Relaxed structures from a DFT study of these cases:
- bis(ethylcyclopentadienyl)ruthenium adsorbed on a full inhibitor layer of aniline (bound by aniline + OH* → C6H6N* + H2O; 3.6 per nm²) on wurtzite CoO(0001) with 5.7 bridging OH per nm² (a model of cobalt's native oxide)
- the reaction Ru(EtCp)2 → C14H17Ru* + H* (by C-H scission; Ru(EtCp)2 = bis(ethylcyclopentadienyl)ruthenium) at a full inhibitor layer of aniline (bound by aniline + OH* → C6H6N* + H2O; 3.6 per nm²) on wurtzite CoO(0001) with 5.7 bridging OH per nm² (a model of cobalt's native oxide)
- the reaction O-H* + Ru(EtCp)2 → O-Ru(EtCp)* + EtCpH (Ru(EtCp)2 = bis(ethylcyclopentadienyl)ruthenium) at a full inhibitor layer of aniline (bound by aniline + OH* → C6H6N* + H2O; 3.6 per nm²) on wurtzite CoO(0001) with 5.7 bridging OH per nm² (a model of cobalt's native oxide)
- the reaction [C6H5N]H* + Ru(EtCp)2 → [C6H5N]Ru(EtCp)* + EtCpH (Ru(EtCp)2 = bis(ethylcyclopentadienyl)ruthenium) at a full inhibitor layer of aniline (bound by aniline + OH* → C6H6N* + H2O; 3.6 per nm²) on wurtzite CoO(0001) with 5.7 bridging OH per nm² (a model of cobalt's native oxide)
- bis(ethylcyclopentadienyl)ruthenium adsorbed on a full inhibitor layer of aniline (bound by aniline + OH* → C6H6N* + H2O; 3.6 per nm²), less one molecule per cell, on wurtzite CoO(0001) with 5.7 bridging OH per nm² (a model of cobalt's native oxide)
- the reaction Ru(EtCp)2 → C14H17Ru* + H* (by C-H scission, and then H2O leaves to the gas; Ru(EtCp)2 = bis(ethylcyclopentadienyl)ruthenium) at a full inhibitor layer of aniline (bound by aniline + OH* → C6H6N* + H2O; 3.6 per nm²), less one molecule per cell, on wurtzite CoO(0001) with 5.7 bridging OH per nm² (a model of cobalt's native oxide)
- the reaction [C6H6N]* + Ru(EtCp)2 → EtCp* + [C6H6N]Ru(EtCp) (Ru(EtCp)2 = bis(ethylcyclopentadienyl)ruthenium) at a full inhibitor layer of aniline (bound by aniline + OH* → C6H6N* + H2O; 3.6 per nm²), less one molecule per cell, on wurtzite CoO(0001) with 5.7 bridging OH per nm² (a model of cobalt's native oxide)
- the reaction O-H* + Ru(EtCp)2 → O-Ru(EtCp)* + EtCpH (Ru(EtCp)2 = bis(ethylcyclopentadienyl)ruthenium) at a full inhibitor layer of aniline (bound by aniline + OH* → C6H6N* + H2O; 3.6 per nm²), less one molecule per cell, on wurtzite CoO(0001) with 5.7 bridging OH per nm² (a model of cobalt's native oxide)

They can include metastable forms and reference structures, such as a clean host or a free molecule. Learned potentials proposed many of the starting structures, and made any amorphous part.

A slab (C38Co48H54N4O52Ru), relaxed in r2SCAN+rVV10 with the first 40 atoms held:
197
Lattice="12.7368 0 0 -6.3684 11.0304 0 0 0 32.5" pbc="T T F"
H 1.754 0.906 6.001
H 8.122 0.905 6.001
H 0.161 3.662 6
H 6.529 3.664 6.001
H -1.429 6.42 6.001
H 4.937 6.42 6.001
H -3.023 9.176 6.001
H 3.343 9.177 6.001
O 1.616 0.841 6.953
O 7.983 0.842 6.953
O 4.662 0.851 7.036
O 11.029 0.853 7.035
O 0.023 3.599 6.952
O 3.07 3.609 7.035
O 6.391 3.6 6.953
O 9.437 3.61 7.036
O -1.568 6.356 6.953
O 1.477 6.366 7.036
O 4.799 6.357 6.953
O 7.845 6.368 7.035
O -3.161 9.113 6.953
O -0.115 9.124 7.035
O 3.206 9.114 6.953
O 6.253 9.125 7.036
Co -0.131 1.685 7.573
Co 6.237 1.686 7.574
Co -1.722 4.443 7.574
Co 4.645 4.444 7.574
Co -3.314 7.199 7.574
Co 3.053 7.201 7.574
Co -4.906 9.958 7.574
Co 1.461 9.959 7.574
Co 3.227 1.888 7.74
Co 9.595 1.89 7.74
Co 1.635 4.645 7.739
Co 8.002 4.647 7.74
Co 0.044 7.403 7.741
Co 6.411 7.405 7.739
Co -1.549 10.16 7.74
Co 4.818 10.162 7.739
O 6.313 1.843 9.52
O -0.089 1.874 9.519
O 4.68 4.524 9.541
O -1.649 4.593 9.538
O -3.197 7.37 9.549
O 3.219 7.391 9.515
O 1.528 9.991 9.545
O -4.808 10.178 9.503
O 9.456 1.865 9.644
O 3.182 1.819 9.708
O 1.586 4.581 9.687
O 7.86 4.656 9.678
O -0.031 7.309 9.702
O 6.365 7.35 9.679
O -1.585 10.086 9.697
O 4.745 10.128 9.678
Co 7.878 0.841 10.089
Co 4.75 6.373 10.145
Co 1.487 0.965 10.209
Co -0.062 3.685 10.236
Co 6.285 3.657 10.237
Co 1.641 6.456 10.231
Co -3.261 9.226 10.215
Co 11.067 0.971 10.278
Co 9.466 3.718 10.26
Co -1.664 6.402 10.287
Co 3.157 9.19 10.281
Co 6.384 9.23 10.254
Co 4.785 0.899 10.361
Co 3.137 3.649 10.41
Co 7.976 6.488 10.369
Co -0.04 9.14 10.411
O 7.974 0.656 11.989
O 1.425 1.076 12.132
O 4.889 6.18 12.075
O -3.381 9.304 12.127
O 10.935 0.98 12.188
O 6.351 3.592 12.184
O 0.06 3.706 12.175
O 9.321 3.695 12.186
O 1.874 6.55 12.16
O 6.392 9.183 12.181
O 4.895 0.889 12.321
O -1.586 6.293 12.261
O 3.255 9.206 12.263
O 3.026 3.633 12.429
O 8.038 6.558 12.352
O -0.154 9.031 12.411
Co -1.681 4.395 12.716
Co 1.511 9.93 12.711
Co 3.127 1.715 12.778
Co 6.581 1.739 12.754
Co 4.747 4.44 12.845
Co 3.511 7.356 12.783
Co 6.318 7.351 12.8
Co -3.043 7.531 12.815
Co 7.843 4.694 12.927
Co 1.479 4.767 12.932
Co 0.097 7.132 12.862
Co 4.856 10.205 12.865
Co 9.36 1.827 12.95
Co -0.159 1.87 12.997
Co -4.897 10.293 13.001
Co -1.813 10.065 13.142
O 12.573 0.04 14.105
O 3.06 0.192 14.105
O 11.081 2.864 14.052
O 4.88 7.842 14.19
H 2.683 10.493 14.288
N 7.902 1.866 14.382
H 5.584 2.998 14.41
N 0.765 6.08 14.468
N -2.191 8.392 14.458
H -4.874 8.545 14.542
H 1.683 6.476 14.677
N 7.366 4.981 14.813
H -1.786 5.351 14.831
H -1.27 8.068 14.751
H 7.766 2.737 14.894
C 1.791 10.536 14.927
H -1.525 3.019 14.994
C 5.207 3.86 14.96
H 4.919 7.267 14.967
H 12.532 0.083 15.072
H 3.016 0.208 15.066
C 7.602 0.779 15.19
H 3.321 2.893 15.311
H 7.893 5.719 15.275
H 1.261 1.665 15.412
C 6.158 4.838 15.402
C -4.388 8.53 15.519
H 10.256 1.236 15.597
C 3.974 3.704 15.621
C -2.986 8.457 15.601
H 2.116 8.536 15.618
C 0.102 5.921 15.691
C -1.234 5.497 15.755
C 1.584 9.465 15.802
H 4.685 9.773 16.216
C 6.77 0.901 16.321
C 1.223 1.705 16.492
H 6.329 1.867 16.546
C 5.756 5.64 16.508
H 6.48 8.581 16.534
C 10.399 0.848 16.594
C 3.605 4.522 16.665
C 7.554 8.51 16.654
H 0.289 3.695 16.877
C 0.737 6.211 16.91
H 6.471 6.35 16.904
H 1.761 6.571 16.893
C -2.431 8.393 16.89
C 0.786 9.616 16.919
C 4.479 10.565 16.926
H 9.832 4.963 16.971
C -1.87 5.288 16.969
H -1.356 8.314 16.981
C 4.525 5.484 17.109
H -4.245 10.777 17.121
H 2.657 4.383 17.165
C 0.195 10.859 17.165
C 0.714 2.787 17.267
C 1.683 0.695 17.39
H 0.645 8.795 17.609
Ru -0.473 1.026 17.691
C 10.162 1.554 17.809
H 9.819 2.574 17.894
C -4.614 8.398 17.918
H 4.277 6.108 17.963
C -3.228 8.349 18.021
H -0.425 10.991 18.045
C 0.096 6.012 18.125
C -1.206 5.525 18.168
C 4.529 10.448 18.35
H 2.929 8.221 18.515
H 5.409 8.527 18.548
C 0.868 2.446 18.645
C 1.461 1.145 18.73
H 7.503 8.364 18.804
C 10.476 0.675 18.89
H 0.626 6.232 19.046
H -2.758 8.261 18.995
H -1.706 5.365 19.116
C 4.767 9.196 19.126
H 3.952 0.16 19.409
C 3.45 8.479 19.44
H 0.573 3.06 19.484
H 10.403 0.908 19.943
H -4.726 10.412 19.9
C 1.885 0.444 19.979
H 3.625 7.562 20.007
H 2.784 9.12 20.02
H 5.298 9.426 20.054
C 3.386 0.603 20.231
H 3.663 1.657 20.298
H 1.315 0.841 20.824
H 3.687 0.108 21.157

A slab (C38Co48H54N4O52Ru), relaxed in r2SCAN+rVV10 with the first 40 atoms held:
197
Lattice="12.7368 0 0 -6.3684 11.0304 0 0 0 32.5" pbc="T T F"
H 1.754 0.906 6.001
H 8.122 0.905 6.001
H 0.161 3.662 6
H 6.529 3.664 6.001
H -1.429 6.42 6.001
H 4.937 6.42 6.001
H -3.023 9.176 6.001
H 3.343 9.177 6.001
O 1.616 0.841 6.953
O 7.983 0.842 6.953
O 4.662 0.851 7.036
O 11.029 0.853 7.035
O 0.023 3.599 6.952
O 3.07 3.609 7.035
O 6.391 3.6 6.953
O 9.437 3.61 7.036
O -1.568 6.356 6.953
O 1.477 6.366 7.036
O 4.799 6.357 6.953
O 7.845 6.368 7.035
O -3.161 9.113 6.953
O -0.115 9.124 7.035
O 3.206 9.114 6.953
O 6.253 9.125 7.036
Co -0.131 1.685 7.573
Co 6.237 1.686 7.574
Co -1.722 4.443 7.574
Co 4.645 4.444 7.574
Co -3.314 7.199 7.574
Co 3.053 7.201 7.574
Co -4.906 9.958 7.574
Co 1.461 9.959 7.574
Co 3.227 1.888 7.74
Co 9.595 1.89 7.74
Co 1.635 4.645 7.739
Co 8.002 4.647 7.74
Co 0.044 7.403 7.741
Co 6.411 7.405 7.739
Co -1.549 10.16 7.74
Co 4.818 10.162 7.739
O -0.039 1.86 9.534
O 6.383 1.882 9.502
O 4.686 4.494 9.543
O 3.196 7.333 9.486
O -3.182 7.361 9.547
O 1.479 10.061 9.528
O -4.777 10.161 9.536
O -1.663 4.598 9.553
O 3.131 1.83 9.711
O 9.516 1.838 9.659
O 1.594 4.58 9.684
O 7.907 4.623 9.679
O -0.067 7.339 9.717
O 6.348 7.377 9.678
O -1.582 10.095 9.702
O 4.765 10.103 9.653
Co 4.747 6.351 10.111
Co 3.118 9.185 10.091
Co 7.917 0.879 10.181
Co 4.81 0.957 10.223
Co -0.062 3.693 10.201
Co 1.598 6.455 10.22
Co -3.233 9.195 10.243
Co 1.499 0.931 10.299
Co 11.115 0.93 10.281
Co 6.309 3.675 10.264
Co 9.488 3.673 10.331
Co -1.67 6.396 10.341
Co 7.97 6.474 10.295
Co 6.388 9.251 10.298
Co 3.134 3.656 10.438
Co -0.024 9.168 10.445
O 4.831 6.202 12.039
O 3.164 9.066 11.987
O 7.956 0.711 12.077
O 1.727 6.515 12.149
O 11.059 0.818 12.189
O 4.935 1.068 12.155
O 0.048 3.727 12.154
O 6.357 3.682 12.208
O -3.176 9.176 12.187
O 6.451 9.323 12.235
O 1.446 1.001 12.294
O 9.341 3.588 12.252
O -1.645 6.276 12.337
O 7.936 6.552 12.254
O 3.017 3.667 12.464
O -0.059 9.105 12.483
Co 3.37 7.319 12.678
Co 6.256 7.409 12.654
Co 3.179 1.768 12.813
Co 6.594 1.849 12.842
Co -0.203 1.888 12.777
Co -1.7 4.354 12.754
Co 1.684 9.986 12.841
Co -1.645 10.234 12.799
Co 4.749 4.495 12.888
Co 7.897 4.708 12.919
Co 0.019 7.177 12.93
Co 4.7 10.016 12.901
Co 1.446 4.777 13.001
Co -3.176 7.384 12.983
Co -4.69 10.202 13.016
Co 9.426 1.636 13.198
O 4.765 8.065 13.935
O 3.435 0.199 14.024
O 11.128 2.68 14.066
O 3.177 10.678 14.084
H 7.23 8.347 14.425
N 7.71 2.07 14.501
N 0.737 6.085 14.514
H -0.164 10.92 14.619
H 5.659 3.249 14.672
H 1.621 6.559 14.706
N 7.537 5.137 14.812
H 7.887 3.011 14.858
N -3.017 7.72 14.905
H 4.806 7.821 14.867
H 3.315 0.112 14.977
H -1.456 2.771 15.011
C 5.298 4.22 15.01
H -1.596 4.855 14.975
C -4.977 9.092 15.012
H 3.087 10.611 15.04
H 8.129 5.89 15.165
H 6.046 10.387 15.165
C 6.296 5.207 15.333
H 3.307 3.49 15.365
H -2.184 7.449 15.417
C 6.883 -0.001 15.465
C -3.69 8.721 15.509
C -5.683 10.187 15.528
C 7.659 1.165 15.558
C 4.006 4.301 15.558
C 0.06 5.989 15.741
C -1.153 5.299 15.86
C 5.897 6.234 16.236
H -0.034 9.146 16.313
C 3.634 5.353 16.372
C 0.565 10.041 16.436
H 6.637 6.967 16.544
C -5.129 10.971 16.532
C -3.209 9.47 16.614
C 8.426 1.334 16.726
C 4.607 6.299 16.726
H 9.01 2.242 16.84
H 2.642 5.395 16.795
H 1.45 7.225 16.824
H 0.722 0.814 16.908
H 4.779 1.635 16.866
C 0.542 6.634 16.894
H 9.95 4.706 17.105
C -1.836 5.228 17.067
H -2.262 9.189 17.064
C -3.907 10.569 17.089
H 4.349 7.097 17.418
C 1.367 10.201 17.56
C 8.459 0.355 17.707
H 1.618 3.461 17.835
H 5.75 3.989 17.762
H 2.878 0.12 17.905
C 5.128 1.84 17.866
C -0.137 6.556 18.102
C -1.328 5.845 18.205
C 5.653 3.08 18.336
H 1.401 9.436 18.328
H 9.058 0.515 18.597
C 5.173 0.91 18.949
C 1.91 3.301 18.862
H -1.49 10.902 18.912
H 0.269 7.059 18.972
H -1.855 5.785 19.148
H 1.304 1.18 19.237
Ru 3.875 2.577 19.498
H 2.775 5.278 19.457
C 1.745 2.093 19.606
C 6.019 2.912 19.705
C 2.514 4.265 19.724
C 5.724 1.565 20.096
H 6.438 3.677 20.34
C 2.246 2.297 20.932
H -3.331 10.687 20.936
C 2.72 3.647 20.997
H -5.089 10.656 21.046
H 6.969 0.367 21.324
C 6.025 0.922 21.413
H 5.256 0.173 21.626
C -4.176 10.888 21.598
H 3.158 4.117 21.866
C 2.208 1.31 22.058
H 6.974 2.584 22.438
H -4.123 10.206 22.448
C 6.13 1.905 22.571
H 5.225 2.511 22.642
H 1.319 1.504 22.671
H 3.069 1.485 22.711
H 6.273 1.382 23.518

A slab (C38Co48H54N4O52Ru), relaxed in r2SCAN+rVV10 with the first 40 atoms held:
197
Lattice="12.7368 0 0 -6.3684 11.0304 0 0 0 32.5" pbc="T T F"
H 1.754 0.906 6.001
H 8.122 0.905 6.001
H 0.161 3.662 6
H 6.529 3.664 6.001
H -1.429 6.42 6.001
H 4.937 6.42 6.001
H -3.023 9.176 6.001
H 3.343 9.177 6.001
O 1.616 0.841 6.953
O 7.983 0.842 6.953
O 4.662 0.851 7.036
O 11.029 0.853 7.035
O 0.023 3.599 6.952
O 3.07 3.609 7.035
O 6.391 3.6 6.953
O 9.437 3.61 7.036
O -1.568 6.356 6.953
O 1.477 6.366 7.036
O 4.799 6.357 6.953
O 7.845 6.368 7.035
O -3.161 9.113 6.953
O -0.115 9.124 7.035
O 3.206 9.114 6.953
O 6.253 9.125 7.036
Co -0.131 1.685 7.573
Co 6.237 1.686 7.574
Co -1.722 4.443 7.574
Co 4.645 4.444 7.574
Co -3.314 7.199 7.574
Co 3.053 7.201 7.574
Co -4.906 9.958 7.574
Co 1.461 9.959 7.574
Co 3.227 1.888 7.74
Co 9.595 1.89 7.74
Co 1.635 4.645 7.739
Co 8.002 4.647 7.74
Co 0.044 7.403 7.741
Co 6.411 7.405 7.739
Co -1.549 10.16 7.74
Co 4.818 10.162 7.739
O 6.316 1.842 9.519
O -0.088 1.871 9.52
O 4.68 4.526 9.54
O -1.647 4.591 9.538
O -3.197 7.369 9.549
O 3.213 7.393 9.517
O 1.524 9.989 9.546
O -4.807 10.173 9.503
O 9.458 1.863 9.645
O 3.184 1.818 9.707
O 1.585 4.581 9.687
O 7.86 4.655 9.676
O -0.032 7.308 9.703
O 6.362 7.352 9.679
O -1.584 10.082 9.697
O 4.744 10.124 9.678
Co 7.881 0.838 10.091
Co 4.745 6.376 10.141
Co 1.49 0.961 10.204
Co -0.061 3.681 10.235
Co 6.285 3.657 10.234
Co 1.639 6.455 10.237
Co -3.261 9.224 10.22
Co 11.067 0.966 10.277
Co 9.467 3.717 10.259
Co -1.664 6.4 10.285
Co 3.154 9.191 10.286
Co 6.384 9.232 10.259
Co 4.789 0.896 10.357
Co 3.137 3.649 10.406
Co 7.974 6.488 10.365
Co -0.04 9.137 10.417
O 7.975 0.655 11.991
O 1.424 1.065 12.127
O 4.877 6.183 12.072
O -3.382 9.303 12.131
O 10.935 0.973 12.187
O 6.351 3.598 12.18
O 0.06 3.699 12.174
O 9.322 3.696 12.185
O 1.865 6.543 12.169
O 6.395 9.189 12.187
O 4.901 0.884 12.315
O -1.583 6.287 12.26
O 8.027 6.556 12.346
O 3.252 9.209 12.267
O 3.024 3.628 12.424
O -0.158 9.023 12.419
Co 6.581 1.745 12.747
Co -1.678 4.392 12.715
Co 1.508 9.931 12.718
Co 3.131 1.709 12.762
Co 4.742 4.44 12.834
Co 3.502 7.358 12.782
Co 6.307 7.353 12.791
Co -3.048 7.519 12.803
Co 9.364 1.828 12.948
Co 7.844 4.695 12.929
Co 1.475 4.757 12.937
Co 0.095 7.124 12.878
Co 4.859 10.201 12.875
Co -0.157 1.856 12.986
Co -4.894 10.292 13.02
Co -1.813 10.055 13.145
O 11.084 2.856 14.044
O 12.576 0.047 14.12
O 3.072 0.199 14.101
O 4.871 7.852 14.185
H 2.725 10.536 14.319
N 7.906 1.885 14.375
H 5.581 3.01 14.411
N 0.763 6.058 14.486
N -2.218 8.363 14.455
H 7.832 8.468 14.494
H 1.679 6.457 14.694
N 7.364 4.987 14.815
H -1.302 8.042 14.768
H 7.759 2.757 14.885
C 5.2 3.877 14.949
H -1.772 5.276 14.855
C 1.812 10.562 14.927
H -1.513 3.003 14.986
H 4.909 7.282 14.966
H 12.526 0.091 15.088
H 3.041 0.271 15.059
C 7.591 0.795 15.171
H 3.3 2.93 15.275
H 7.889 5.728 15.274
H 1.025 2.036 15.418
C 6.15 4.857 15.393
C -4.433 8.514 15.476
C 3.954 3.74 15.586
C -3.032 8.455 15.582
H 2.132 8.563 15.622
H 10.167 1.389 15.748
C 0.094 5.92 15.71
C -1.236 5.477 15.778
C 1.579 9.483 15.786
H 4.559 9.882 16.235
C 6.709 0.901 16.265
C 1.113 1.881 16.487
H 6.243 1.859 16.474
C 5.736 5.672 16.484
H 6.421 8.645 16.459
C 3.569 4.58 16.608
C 7.492 8.571 16.599
C 10.35 0.961 16.722
H -4.407 10.836 16.653
C 0.708 6.273 16.924
H 6.449 6.383 16.886
H 1.727 6.646 16.907
C -2.496 8.45 16.88
C 0.727 9.617 16.864
H 9.814 4.993 16.992
C -1.892 5.332 16.99
H -1.424 8.37 16.99
C 4.4 10.65 16.982
C 1.622 0.711 17.13
H 2.607 4.461 17.082
C 4.49 5.537 17.06
C 0.107 10.85 17.09
H 0.306 3.782 17.34
C 0.743 2.812 17.501
H 0.564 8.791 17.54
Ru -0.465 1.033 17.731
H 4.23 6.175 17.9
C -4.693 8.548 17.876
H -0.562 10.965 17.937
C 10.2 1.625 17.977
C -3.309 8.488 18
H 9.905 2.654 18.119
C 0.044 6.143 18.138
C -1.256 5.652 18.186
C 4.515 10.475 18.396
C 1.569 0.927 18.54
H 2.82 8.315 18.543
H 5.312 8.505 18.478
C 1.024 2.229 18.779
H 7.414 8.601 18.753
C 10.537 0.694 19.006
H -2.853 8.459 18.984
H -1.776 5.551 19.131
H 0.556 6.424 19.053
C 4.728 9.179 19.109
H 1.883 0.223 19.297
C 3.392 8.511 19.453
H 2.27 4.524 19.643
H 3.547 7.564 19.977
H 5.306 9.343 20.023
H 10.529 0.891 20.069
C 0.885 2.916 20.098
H -0.004 3.552 20.08
H 2.784 9.158 20.088
H 3.019 3.148 20.448
C 2.119 3.766 20.415
H 0.731 2.172 20.884
H 2.015 4.273 21.377

A slab (C24Co48H36N4O52), relaxed in r2SCAN+rVV10 with the first 40 atoms held:
164
Lattice="12.7368 0 0 -6.3684 11.0304 0 0 0 27.5" pbc="T T F"
H 1.754 0.906 6
H 8.122 0.905 6.001
H 0.161 3.662 6
H 6.529 3.664 6.001
H -1.429 6.42 6.001
H 4.937 6.42 6
H -3.023 9.176 6.001
H 3.343 9.177 6.001
O 1.616 0.841 6.953
O 7.983 0.842 6.953
O 4.662 0.851 7.036
O 11.029 0.853 7.035
O 0.023 3.599 6.952
O 3.07 3.609 7.035
O 6.391 3.6 6.953
O 9.437 3.61 7.036
O -1.568 6.356 6.953
O 1.477 6.366 7.035
O 4.799 6.357 6.953
O 7.845 6.368 7.035
O -3.161 9.113 6.953
O -0.115 9.124 7.035
O 3.206 9.114 6.953
O 6.253 9.125 7.036
Co -0.131 1.685 7.573
Co 6.237 1.686 7.574
Co -1.722 4.443 7.574
Co 4.645 4.444 7.574
Co -3.314 7.199 7.574
Co 3.053 7.201 7.574
Co -4.906 9.958 7.574
Co 1.461 9.959 7.574
Co 3.227 1.888 7.74
Co 9.595 1.89 7.74
Co 1.635 4.645 7.739
Co 8.002 4.647 7.74
Co 0.044 7.403 7.741
Co 6.411 7.405 7.739
Co -1.549 10.16 7.74
Co 4.818 10.162 7.739
O 6.349 1.843 9.515
O -0.07 1.862 9.521
O 4.677 4.513 9.541
O -1.643 4.599 9.54
O -3.192 7.363 9.544
O 3.195 7.391 9.518
O -4.792 10.168 9.508
O 9.475 1.852 9.648
O 1.517 9.99 9.551
O 3.178 1.825 9.705
O 1.59 4.588 9.69
O 7.867 4.637 9.668
O -0.045 7.316 9.71
O 6.335 7.345 9.669
O -1.582 10.088 9.699
O 4.742 10.115 9.675
Co 7.902 0.834 10.118
Co 4.724 6.365 10.136
Co 1.5 0.953 10.225
Co -0.058 3.678 10.225
Co 6.288 3.657 10.232
Co -3.25 9.209 10.22
Co 6.387 9.226 10.24
Co 4.8 0.917 10.315
Co 11.085 0.957 10.282
Co 9.478 3.709 10.254
Co -1.668 6.402 10.315
Co 1.621 6.46 10.252
Co 7.963 6.481 10.313
Co 3.146 9.191 10.282
Co 3.133 3.65 10.424
Co -0.042 9.14 10.434
O 8.003 0.643 12.018
O 4.827 6.171 12.066
O -3.305 9.249 12.141
O 10.973 0.951 12.187
O 1.474 1.051 12.154
O 6.351 3.605 12.176
O 0.051 3.678 12.162
O 9.322 3.693 12.175
O 1.807 6.567 12.187
O 6.44 9.177 12.165
O 4.925 0.957 12.272
O -1.627 6.298 12.288
O 7.969 6.537 12.272
O 3.266 9.204 12.259
O 3.015 3.633 12.446
O -0.157 9.056 12.461
Co 6.624 1.774 12.744
Co -1.683 4.389 12.709
Co 3.157 1.722 12.802
Co 4.742 4.438 12.848
Co 3.462 7.349 12.783
Co 6.275 7.339 12.753
Co 1.558 9.934 12.783
Co 7.848 4.699 12.913
Co 1.451 4.757 12.928
Co 0.034 7.141 12.926
Co -3.16 7.469 12.896
Co 4.896 10.166 12.858
Co -0.127 1.849 13.001
Co 9.412 1.833 12.975
Co -1.757 10.128 12.986
Co -4.83 10.262 13.001
O 11.077 2.816 14.022
O 12.624 0.042 14.097
O 3.199 0.125 14.093
O 4.853 7.873 14.147
N 7.943 1.889 14.398
H 5.597 3.132 14.388
N 0.695 5.988 14.477
H 7.517 8.554 14.532
H 3.093 10.759 14.566
H 1.6 6.395 14.718
N -2.641 7.92 14.708
N 7.383 5.09 14.775
H -1.87 5.259 14.826
C 2.064 10.6 14.893
H 3.111 0.043 15.047
C 7.6 0.707 15.047
H 7.723 2.714 14.952
H -1.645 2.976 14.97
C 5.24 3.962 14.999
H 4.939 7.367 14.966
H -1.762 7.562 15.067
H 6.304 10.981 15.053
H 7.933 5.825 15.213
H 2.386 8.524 15.322
H 3.407 2.932 15.447
C 6.206 4.938 15.414
C 1.688 9.353 15.411
C -4.793 8.667 15.53
C 4.068 3.742 15.748
C -1.288 5.286 15.742
C 0.055 5.686 15.691
C -3.446 8.298 15.745
C 6.423 0.551 15.801
H 5.786 1.414 15.967
C 0.485 9.213 16.091
H 6.077 9.304 16.349
C -0.308 10.341 16.301
C 5.851 5.73 16.546
H 0.189 8.252 16.49
C 7.117 9.075 16.568
C 3.773 4.503 16.856
H 9.787 4.673 16.937
C -1.907 4.974 16.944
C 0.722 5.832 16.916
H 1.744 6.195 16.911
H 6.553 6.485 16.887
H -1.231 10.244 16.861
C -3.002 8.32 17.091
C 4.682 5.505 17.239
H -1.995 7.981 17.313
H 2.878 4.315 17.432
C -5.148 9.129 17.875
C -1.214 5.079 18.145
C 0.101 5.531 18.12
H 4.474 6.109 18.117
C -3.833 8.73 18.119
H 6.945 9.444 18.685
H 0.65 5.656 19.047
H -1.699 4.844 19.084
H -3.45 8.731 19.134
